Relaxed structures: Pm-3n W(100) on Fm-3m Al(100)

4 cells of W(100) on 13 of Al(100), with [001] along [015]; the film is strained by +0.7% and +0.7% in the plane and −0.2% along its normal. The learned potential PET-MAD placed the film on the substrate, for up to three pairs of terminations. DFT then relaxed up to 6 Å on each side of the interface, with the rest of the substrate held and the rest of the film rigid, and the same atoms of each slab alone.

The strained slab of Pm-3n W(100) alone (W80), relaxed in r2SCAN+rVV10:
80
Lattice="-8.4381 -5.6254 0 5.6254 -8.4381 0 0 0 25.6" pbc="T T F"
W -2.675 -12.83 7.29
W 1.544 -10.017 7.29
W -5.487 -8.611 7.29
W -1.268 -5.798 7.29
W -4.08 -10.72 8.294
W 0.139 -7.908 8.294
W -6.893 -6.501 8.294
W -2.674 -3.689 8.294
W -1.264 -10.375 8.451
W -2.678 -8.255 8.45
W 2.955 -7.562 8.451
W -4.077 -6.156 8.451
W 1.542 -5.442 8.45
W -5.49 -4.036 8.45
W 0.142 -3.343 8.451
W -1.271 -1.223 8.45
W -2.674 -12.83 9.663
W 1.545 -10.018 9.663
W -5.487 -8.611 9.663
W -1.268 -5.799 9.663
W -0.565 -11.424 10.928
W -3.03 -10.02 10.876
W -0.913 -8.609 10.876
W 3.654 -8.611 10.928
W -3.378 -7.205 10.928
W 1.189 -7.207 10.876
W -5.843 -5.801 10.876
W 3.306 -5.796 10.876
W -3.725 -4.39 10.876
W 0.841 -4.392 10.928
W -1.624 -2.988 10.876
W 0.493 -1.577 10.876
W -2.674 -12.83 12.211
W 1.545 -10.018 12.211
W -5.487 -8.611 12.211
W -1.268 -5.798 12.211
W -4.08 -10.72 13.414
W -1.268 -10.369 13.413
W -2.675 -8.259 13.414
W 0.139 -7.908 13.414
W 2.951 -7.556 13.413
W -6.893 -6.501 13.414
W -4.081 -6.15 13.413
W 1.544 -5.446 13.414
W -5.488 -4.04 13.414
W -2.674 -3.689 13.414
W 0.138 -3.337 13.413
W -1.269 -1.227 13.414
W -2.673 -12.83 14.716
W 1.546 -10.018 14.716
W -5.486 -8.611 14.716
W -1.267 -5.799 14.716
W -0.563 -11.422 15.875
W -3.034 -10.024 15.877
W -0.907 -8.607 15.877
W 3.656 -8.609 15.875
W -3.375 -7.203 15.875
W 1.185 -7.211 15.877
W -5.846 -5.805 15.877
W 3.312 -5.794 15.877
W -3.72 -4.388 15.877
W 0.844 -4.39 15.875
W -1.627 -2.992 15.877
W 0.499 -1.575 15.877
W -2.667 -12.832 17.353
W 1.552 -10.019 17.353
W -5.48 -8.613 17.353
W -1.26 -5.8 17.353
W -1.26 -10.375 18.197
W -2.661 -8.26 18.198
W 2.959 -7.562 18.197
W -4.072 -6.156 18.197
W 1.558 -5.448 18.198
W -5.474 -4.041 18.198
W 0.147 -3.343 18.197
W -1.255 -1.229 18.198
W -4.072 -10.714 18.304
W 0.147 -7.902 18.304
W -6.885 -6.495 18.304
W -2.666 -3.683 18.304

The interface (Al78W80), relaxed in r2SCAN+rVV10:
158
Lattice="-8.4381 -5.6254 0 5.6254 -8.4381 0 0 0 38.4" pbc="T T F"
Al -1.409 -12.661 7.557
Al -4.221 -9.848 7.557
Al -1.409 -9.848 7.557
Al 1.404 -9.848 7.557
Al -7.034 -7.035 7.557
Al -4.221 -7.035 7.557
Al -1.409 -7.035 7.557
Al 1.404 -7.035 7.557
Al 4.217 -7.035 7.557
Al -4.221 -4.223 7.557
Al -1.409 -4.223 7.557
Al 1.404 -4.223 7.557
Al -1.409 -1.41 7.557
Al -2.815 -11.252 9.587
Al -0.003 -11.252 9.587
Al -5.628 -8.44 9.587
Al -2.815 -8.44 9.587
Al -0.003 -8.44 9.587
Al 2.81 -8.44 9.587
Al -5.628 -5.627 9.587
Al -2.815 -5.627 9.587
Al -0.002 -5.627 9.587
Al 2.81 -5.627 9.587
Al -2.815 -2.814 9.587
Al -0.002 -2.814 9.587
Al -0.003 -0.002 9.587
Al -1.407 -12.657 11.601
Al -4.219 -9.845 11.601
Al -1.407 -9.845 11.601
Al 1.406 -9.845 11.601
Al -7.032 -7.032 11.601
Al -4.219 -7.032 11.601
Al -1.407 -7.032 11.601
Al 1.406 -7.032 11.601
Al 4.219 -7.032 11.601
Al -4.219 -4.219 11.601
Al -1.407 -4.219 11.601
Al 1.406 -4.219 11.601
Al -1.407 -1.407 11.601
Al 0.003 -11.217 13.539
Al -2.755 -5.676 13.521
Al -5.634 -5.637 13.523
Al -2.812 -14.05 13.575
Al -2.866 -11.27 13.569
Al -5.656 -8.49 13.63
Al -2.839 -8.435 13.557
Al -0.006 -8.417 13.615
Al 2.806 -8.436 13.627
Al 0.03 -5.599 13.626
Al 2.805 -5.645 13.601
Al -2.784 -2.782 13.56
Al 0.034 -2.807 13.62
Al -4.161 -4.288 15.309
Al -1.51 -9.829 15.461
Al -4.268 -7.109 15.546
Al -1.365 -12.557 15.561
Al -4.306 -9.893 15.63
Al 1.41 -6.977 15.607
Al -6.979 -6.904 15.555
Al -1.408 -4.215 15.562
Al -1.403 -1.394 15.567
Al 1.403 -9.873 15.707
Al 4.259 -7.098 15.708
Al -1.394 -7.021 15.683
Al 1.321 -4.021 16.378
Al -2.916 -8.413 17.537
Al -3.29 -5.569 17.5
Al 2.961 -5.71 17.629
Al -5.005 -3.548 17.56
Al -0.396 -9.382 17.712
Al 0.152 -1.898 17.71
Al -2.658 -11.235 17.863
Al -2.588 -2.155 17.94
Al 2.101 -8.279 17.969
Al 0.196 -6.447 18.002
Al -7.123 -5.119 17.998
Al -5.435 -7.585 18.088
Al -0.988 -4.314 18.191
W 1.529 -3.922 19.39
W 4.478 -8.057 19.545
W -2.475 -6.725 19.705
W 0.228 -10.899 19.821
W -5.055 -5.347 19.808
W -4.309 -10.813 19.943
W -2.177 -9.463 19.908
W -3.003 -3.926 19.884
W -0.014 -8.113 20
W -7.172 -6.748 19.995
W 2.07 -6.643 19.996
W -0.896 -2.458 20.024
W -1.893 -12.331 20.787
W 2.385 -9.481 20.808
W -4.716 -8.132 20.816
W -0.418 -5.278 20.808
W 3.777 -7.052 22.247
W -3.272 -5.655 22.234
W 2.345 -4.919 22.25
W -3.268 -10.211 22.288
W -0.458 -9.872 22.301
W -1.873 -7.745 22.272
W 0.957 -7.394 22.322
W -6.069 -5.994 22.267
W -4.683 -3.543 22.256
W -1.879 -3.198 22.295
W 0.96 -2.841 22.254
W -0.463 -0.699 22.269
W -1.861 -12.328 23.407
W 2.357 -9.515 23.417
W -4.67 -8.103 23.415
W -0.462 -5.295 23.424
W -4.325 -10.921 24.751
W 0.247 -10.92 24.751
W -2.215 -9.515 24.751
W -0.106 -8.108 24.751
W 4.466 -8.107 24.751
W -7.138 -6.702 24.751
W -2.566 -6.701 24.751
W 2.004 -6.702 24.751
W -5.028 -5.296 24.751
W -2.919 -3.889 24.751
W 1.653 -3.889 24.751
W -0.809 -2.483 24.751
W -1.861 -12.329 25.986
W 2.358 -9.516 25.986
W -4.674 -8.11 25.986
W -0.455 -5.297 25.986
W -3.267 -10.217 27.248
W 0.952 -7.404 27.248
W -6.08 -5.998 27.248
W -1.861 -3.185 27.248
W -0.449 -9.876 27.267
W -1.867 -7.75 27.268
W 3.77 -7.063 27.267
W -3.262 -5.657 27.267
W 2.352 -4.937 27.268
W -4.68 -3.53 27.268
W 0.957 -2.844 27.267
W -0.461 -0.718 27.268
W -1.862 -12.327 28.515
W 2.357 -9.514 28.515
W -4.674 -8.108 28.515
W -0.455 -5.295 28.515
W -4.328 -10.924 29.685
W -2.204 -9.506 29.682
W -0.11 -8.111 29.685
W -7.141 -6.705 29.685
W 2.015 -6.694 29.682
W -5.017 -5.287 29.682
W -2.922 -3.892 29.685
W -0.798 -2.474 29.682
W 0.252 -10.915 29.92
W 4.471 -8.102 29.92
W -2.561 -6.696 29.92
W 1.658 -3.883 29.92
W -1.856 -12.321 30.884
W 2.363 -9.508 30.884
W -4.669 -8.102 30.884
W -0.45 -5.289 30.884

The strained slab of Pm-3n W(100) alone (W80), relaxed in r2SCAN+rVV10:
80
Lattice="-8.4381 -5.6254 0 5.6254 -8.4381 0 0 0 25.6" pbc="T T F"
W 0.246 -10.921 7.244
W 4.465 -8.108 7.244
W -2.567 -6.702 7.244
W 1.652 -3.889 7.244
W -4.339 -10.93 7.357
W -2.201 -9.505 7.357
W -0.12 -8.117 7.357
W -7.151 -6.711 7.357
W 2.018 -6.692 7.357
W -5.014 -5.286 7.357
W -2.932 -3.898 7.357
W -0.795 -2.474 7.357
W -1.864 -12.327 8.226
W 2.355 -9.514 8.226
W -4.676 -8.108 8.226
W -0.457 -5.295 8.226
W -3.27 -10.218 9.71
W -0.449 -9.878 9.698
W -1.871 -7.746 9.698
W 0.949 -7.405 9.71
W 3.77 -7.065 9.698
W -6.082 -5.999 9.71
W -3.262 -5.659 9.698
W 2.348 -4.933 9.698
W -4.684 -3.527 9.698
W -1.864 -3.186 9.71
W 0.957 -2.846 9.698
W -0.465 -0.714 9.698
W -1.863 -12.327 10.871
W 2.356 -9.514 10.871
W -4.676 -8.108 10.871
W -0.457 -5.295 10.871
W -4.325 -10.921 12.182
W 0.246 -10.92 12.182
W -2.216 -9.515 12.182
W -0.106 -8.108 12.182
W 4.465 -8.108 12.182
W -7.138 -6.702 12.182
W -2.567 -6.701 12.182
W 2.004 -6.703 12.182
W -5.028 -5.296 12.182
W -2.919 -3.889 12.182
W 1.652 -3.889 12.182
W -0.809 -2.483 12.182
W -1.862 -12.329 13.417
W 2.357 -9.516 13.417
W -4.674 -8.11 13.417
W -0.455 -5.297 13.417
W -3.268 -10.217 14.679
W -0.45 -9.876 14.698
W -1.868 -7.75 14.699
W 0.951 -7.404 14.679
W 3.769 -7.063 14.698
W -6.08 -5.998 14.679
W -3.262 -5.657 14.698
W 2.352 -4.937 14.699
W -4.68 -3.531 14.699
W -1.861 -3.185 14.679
W 0.957 -2.844 14.698
W -0.461 -0.718 14.699
W -1.862 -12.327 15.946
W 2.357 -9.514 15.946
W -4.675 -8.108 15.946
W -0.456 -5.295 15.946
W -4.329 -10.924 17.117
W -2.204 -9.507 17.113
W -0.11 -8.111 17.117
W -7.142 -6.705 17.117
W 2.015 -6.694 17.113
W -5.017 -5.287 17.113
W -2.923 -3.892 17.117
W -0.798 -2.475 17.113
W 0.251 -10.915 17.352
W 4.47 -8.102 17.352
W -2.561 -6.696 17.352
W 1.658 -3.883 17.352
W -1.857 -12.321 18.316
W 2.362 -9.509 18.316
W -4.669 -8.102 18.316
W -0.45 -5.29 18.316
